Relaxed surfaces of Sc6Ir2O (P21/c)

Miller indices refer to the conventional cell with roughly a = 6.1 Å, b = 6.5 Å, c = 10.4 Å, beta = 125.3°. A slab's termination, or an adsorbate's site, needn't be the most stable one. Unless it was free, the lattice is the bulk crystal's, which may come from another functional.

A (12-1) slab (16 Ir, 8 O and 48 Sc atoms), relaxed in r2SCAN with the first 29 atoms held:
72
Lattice="8.4333 0 0 0.107 13.831 0 0 0 26.0367" pbc="T T F"
Sc 4.735 9.666 11.242
Ir 2.171 8.232 11.318
Sc 8.102 9.683 11.336
Sc 6.349 0.781 11.371
Sc 8.049 3.462 11.62
Sc 4.682 3.374 11.659
O 4.243 1.169 11.822
Sc 0.545 12.708 12.023
Sc 3.912 12.796 11.984
Sc 2.137 1.558 12.272
Sc 0.492 6.487 12.307
Ir 6.422 7.938 12.326
Sc 3.859 6.503 12.402
Ir 2.179 4.2 12.852
Sc 2.213 10.189 13.185
O 0.107 10.78 13.255
Sc 6.434 11.371 13.326
Ir 6.361 3.529 13.659
Sc 4.682 1.225 14.109
Sc 8.048 1.242 14.204
Sc 6.403 6.171 14.238
Ir 2.225 13.622 14.185
Sc 4.735 8.764 14.527
Sc 8.102 8.852 14.487
O 4.297 6.559 14.689
Sc 0.492 4.267 14.891
Sc 3.859 4.355 14.852
Sc 2.191 6.948 15.14
Sc 0.545 11.877 15.174
Sc 1.884 0.22 7.427
Sc 6.393 0.816 7.732
O 8.359 13.81 7.714
Ir 6.275 6.556 8.057
Sc 4.561 4.096 8.281
Sc 8.237 4.171 8.419
Ir 2.142 2.762 8.636
Sc 6.355 9.03 8.664
Sc 8.223 12.017 8.799
Sc 4.592 11.843 8.853
O 4.316 9.603 9.013
Sc 3.874 7.351 9.217
Sc 0.453 7.231 9.298
Ir 6.394 2.669 9.517
Sc 2.222 10.026 9.493
Sc 3.826 1.111 9.615
Sc 0.389 1.167 9.611
Ir 2.237 12.668 9.831
Sc 2.188 4.769 10.388
O 0.089 5.384 10.386
Sc 6.357 5.889 10.413
Ir 6.412 12.013 10.724
Sc 3.922 11.913 15.198
Ir 6.474 13.383 15.274
Ir 2.319 9.63 15.753
Sc 2.211 1.795 16.057
O 0.075 2.265 16.104
Sc 6.332 2.556 16.115
Ir 6.485 8.884 16.628
Ir 2.116 5.004 16.917
Sc 4.698 6.67 16.927
Ir 6.321 4.82 16.963
Sc 6.46 11.496 16.955
Sc 8.052 6.61 17.066
Sc 8.182 0.415 17.252
Sc 4.631 0.289 17.357
O 4.378 11.922 17.513
Sc 0.498 9.653 17.585
Sc 4.09 9.796 17.626
Sc 2.309 12.43 17.834
Sc 0.301 3.488 17.94
Sc 3.966 3.576 18.04
Ir 2.259 1.137 18.43

A (12-3) slab (20 Ir, 10 O and 60 Sc atoms), relaxed in r2SCAN with the first 30 atoms held:
90
Lattice="10.6452 0 0 -3.8795 13.2762 0 0 0 26.3597" pbc="T T F"
Sc 7.787 5.903 11.346
Sc 0.242 6.483 11.436
Ir 5.371 6.984 11.403
O 4.007 3.608 11.81
Ir 2.643 0.231 12.217
Sc 7.771 0.732 12.183
Sc 0.226 1.312 12.274
Sc -1.667 8.613 12.622
Ir 7.359 3.365 12.651
Sc 2.982 7.778 12.829
Sc 5.849 9.163 12.934
Sc 3.18 10.994 12.919
O -1.295 6.422 12.993
Sc 4.876 1.849 13.067
Sc 2.207 3.681 13.052
Sc 5.073 5.066 13.157
Ir 0.697 9.479 13.335
Sc -0.923 4.23 13.364
Sc -2.816 11.531 13.712
Sc 0.284 12.111 13.803
Ir 5.413 12.612 13.77
O 4.049 9.236 14.176
Sc 7.814 6.36 14.55
Ir 2.685 5.859 14.583
Sc 0.269 6.94 14.641
Sc 2.255 0.965 14.989
Ir 7.401 8.993 15.017
Sc 6.904 0.129 15.196
Sc 9.771 1.515 15.3
Sc 7.102 3.346 15.286
Sc 6.983 3.033 7.563
Sc 3.87 3.157 7.646
Ir 9.397 2.938 7.754
Sc 5.244 10.499 7.959
Ir 3.072 5.578 8.13
Sc -1.193 9.977 8.086
Sc 1.747 11.195 8.181
Sc 8.862 5.605 8.336
Sc -0.725 13.064 8.267
Sc 1.131 7.382 8.444
Sc 0.984 4.055 8.537
O 5.451 8.529 8.483
Sc 5.562 6.393 8.606
Ir -3.234 11.55 8.773
Ir 5.282 1.45 8.936
Sc 7.792 0.276 9
Sc 0.194 0.936 8.977
O 0.071 11.325 9.473
Ir -1.149 7.87 9.689
Sc 3.849 8.497 9.872
Sc 7.032 8.902 9.887
Ir 3.458 11.131 10.045
Sc 8.92 3.003 10.278
Sc 2.935 2.158 10.473
Sc 5.812 3.55 10.534
O 9.308 0.809 10.569
Sc 3.148 5.392 10.607
Sc 0.907 9.543 10.7
Sc -1.68 11.349 10.771
Sc 1.17 12.788 10.772
Sc 5.834 11.892 10.97
Ir 0.636 3.812 11.087
Sc 4.942 7.455 15.311
O -1.284 12.061 15.348
Sc 2.265 9.286 15.475
Sc 5.103 10.684 15.537
Sc -0.89 9.856 15.704
Ir 4.579 1.737 15.945
Sc 1.074 3.935 16.094
Sc 4.222 4.383 16.161
Ir -1.389 4.902 16.156
O 7.966 1.572 16.535
Sc -2.87 11.994 16.907
Ir 2.771 11.449 17.03
Sc 0.194 12.525 17.037
Ir 0.644 1.343 17.253
Sc 2.453 6.459 17.409
O 2.621 4.328 17.536
Sc 6.944 5.698 17.627
Sc -0.917 7.152 17.599
Ir 4.752 7.498 17.729
Sc 7.115 8.842 17.656
Sc 6.269 1.655 17.804
Sc 4.879 13.128 17.763
Sc 9.187 2.949 17.88
Sc 2.822 2.357 18.053
Ir -1.256 10.464 18.209
O 7.968 7.172 18.445
Sc 1.045 9.75 18.352
Sc 4.162 9.913 18.463

A (100) slab (12 Ir, 6 O and 36 Sc atoms), relaxed in r2SCAN with the first 24 atoms held:
54
Lattice="6.4962 0 0 0 10.368 0 0 0 29.4234" pbc="T T F"
Ir 3.762 1.609 11.87
Ir 5.982 6.793 11.87
Sc 1.993 3.572 12.041
Sc 1.255 8.756 12.041
Sc 6.281 1.235 12.416
Sc 3.464 6.419 12.416
O 0 3.264 13.208
O 3.248 8.448 13.208
Sc 3.033 0.109 13.999
Sc 0.216 5.293 13.999
Sc 4.503 2.957 14.374
Sc 5.241 8.141 14.374
Ir 2.734 4.919 14.546
Ir 0.514 10.103 14.546
Sc 1.179 2.517 14.977
Sc 2.069 7.701 14.977
Sc 5.317 0.459 16.404
Sc 4.427 5.643 16.404
Ir 5.982 3.241 16.836
Ir 3.762 8.425 16.836
Sc 1.993 0.02 17.007
Sc 1.255 5.204 17.007
Sc 3.464 2.867 17.382
Sc 6.281 8.051 17.382
Sc 6.249 4.668 7.715
Sc 3.495 9.852 7.715
O 3.465 1.375 8.403
O 6.279 6.559 8.403
Sc 3.063 3.436 8.828
Sc 0.185 8.62 8.828
Sc 5.284 1.332 9.498
Sc 4.461 6.516 9.498
Ir 0.631 3.308 9.677
Ir 2.617 8.492 9.677
Sc 2.043 0.852 10.006
Sc 1.205 6.036 10.006
Sc 5.305 3.994 11.401
Sc 4.44 9.178 11.401
O 3.184 4.904 18.122
O 0.065 10.088 18.122
Sc 0.193 1.691 18.987
Sc 3.055 6.875 18.987
Sc 5.302 4.643 19.326
Sc 4.442 9.827 19.326
Ir 2.8 1.527 19.62
Ir 0.448 6.711 19.62
Sc 2.085 4.104 19.968
Sc 1.163 9.288 19.968
Sc 4.629 2.342 21.381
Ir 3.858 5.179 21.448
Sc 5.115 7.526 21.381
Ir 5.886 10.363 21.448
Sc 1.419 1.395 21.839
Sc 1.829 6.579 21.839

A (11-3) slab (16 Ir, 8 O and 48 Sc atoms), relaxed in r2SCAN:
72
Lattice="8.915 0 0 0.5017 12.2983 0 0 0 27.4581" pbc="T T F"
Sc 0.42 1.268 7.524
Sc 4.163 2.534 8.022
Sc 0.803 10.419 8.139
Sc 8.424 4.22 8.164
Sc 7.249 12.246 8.526
Ir 1.725 2.929 8.941
Ir 6.539 2.566 8.979
O 8.927 6.038 9.112
O 0.059 0.023 9.206
Sc 2.223 5.515 9.157
Sc 7.058 7.061 9.231
Ir 7.606 9.542 9.522
Ir 2.731 9.612 9.645
Sc 2.284 0.186 9.724
Sc 5.168 10.397 10.137
Sc 8.516 1.884 10.449
Sc 0.876 8.077 10.399
Sc 5.314 4.469 10.457
Sc 5.181 1.37 11.006
Sc 4.222 7.577 10.97
Sc 9.013 11.117 10.998
Sc 8.827 5.114 11.131
Sc 2.491 3.154 11.454
Ir 2.259 6.005 11.826
Ir 6.495 6.227 11.869
Sc 7.114 8.763 12.095
O 4.963 9.464 12.133
O 4.715 3.27 12.201
Ir 2.764 0.405 12.316
Sc 2.846 10.134 12.262
Ir 7.147 0.518 12.592
Sc 6.922 3.307 13
Sc 4.27 5.121 13.34
Sc 5.643 11.284 13.319
Sc 0.528 1.406 13.442
Sc 1.176 7.757 13.587
Sc 4.11 1.958 13.871
Sc 4.758 8.309 14.016
Sc 1.016 4.594 14.118
Sc 9.06 10.729 14.139
Sc 7.279 6.408 14.458
Ir 7.054 9.197 14.867
Ir 2.522 9.31 15.143
Sc 2.941 11.88 15.196
O 0.323 0.251 15.325
O 0.571 6.445 15.257
Sc 7.087 0.952 15.364
Ir 7.706 3.488 15.589
Ir 3.027 3.71 15.633
Sc 2.795 6.561 16.004
Sc 5.374 4.601 16.327
Sc 1.064 2.138 16.488
Sc 9.02 8.345 16.452
Sc 5.689 10.896 16.46
Sc 8.886 5.246 17.001
Sc 5.685 7.831 17.009
Sc 4.41 1.638 17.06
Sc 0.619 11.616 17.322
Sc 3.002 9.529 17.734
Ir 2.555 0.103 17.813
Ir 6.595 0.173 17.936
Sc 7.142 2.654 18.228
O 5.274 3.677 18.346
Sc 3.063 4.2 18.301
O 5.227 9.692 18.252
Ir 3.561 6.785 18.517
Ir 7.662 7.149 18.479
Sc 7.453 9.767 18.932
Sc 5.777 5.495 19.294
Sc 4.984 11.594 19.319
Sc 1.123 7.181 19.436
Sc 4.866 8.447 19.934
